Relaxed crystal structures

Sc2Al (I4/mcm), relaxed in r2SCAN:
{"group": "I4/mcm", "cell": {"a": 6.844, "c": 5.814}, "sites": [["Sc", "8h", 0.1694, 0.6694, 0], ["Al", "4a", 0, 0, 0.25]]}

Sc2Al (I4/mmm), relaxed in r2SCAN:
{"group": "I4/mmm", "cell": {"a": 3.39, "c": 11.111}, "sites": [["Sc", "4e", 0, 0, 0.3457], ["Al", "2a", 0, 0, 0]]}

Sc2Al (I4/mmm), no spin, relaxed in r2SCAN:
{"group": "I4/mmm", "cell": {"a": 3.139, "c": 12.936}, "sites": [["Sc", "4e", 0, 0, 0.3465], ["Al", "2a", 0, 0, 0]]}

Sc2Al (P-62m), relaxed in r2SCAN:
{"group": "P-62m", "cell": {"a": 8.145, "c": 3.409}, "sites": [["Sc", "3f", 0.2847, 0, 0], ["Sc", "3g", 0.6189, 0, 0.5], ["Al", "1b", 0, 0, 0.5], ["Al", "2c", "1/3", "2/3", 0]]}

Sc2Al (P-62c), relaxed in r2SCAN:
{"group": "P-62c", "cell": {"a": 8.095, "c": 6.903}, "sites": [["Sc", "6g", 0.2836, 0, 0], ["Sc", "6h", 0.0194, 0.6266, 0.25], ["Al", "2b", 0, 0, 0.25], ["Al", "4f", "1/3", "2/3", 0.5394]]}
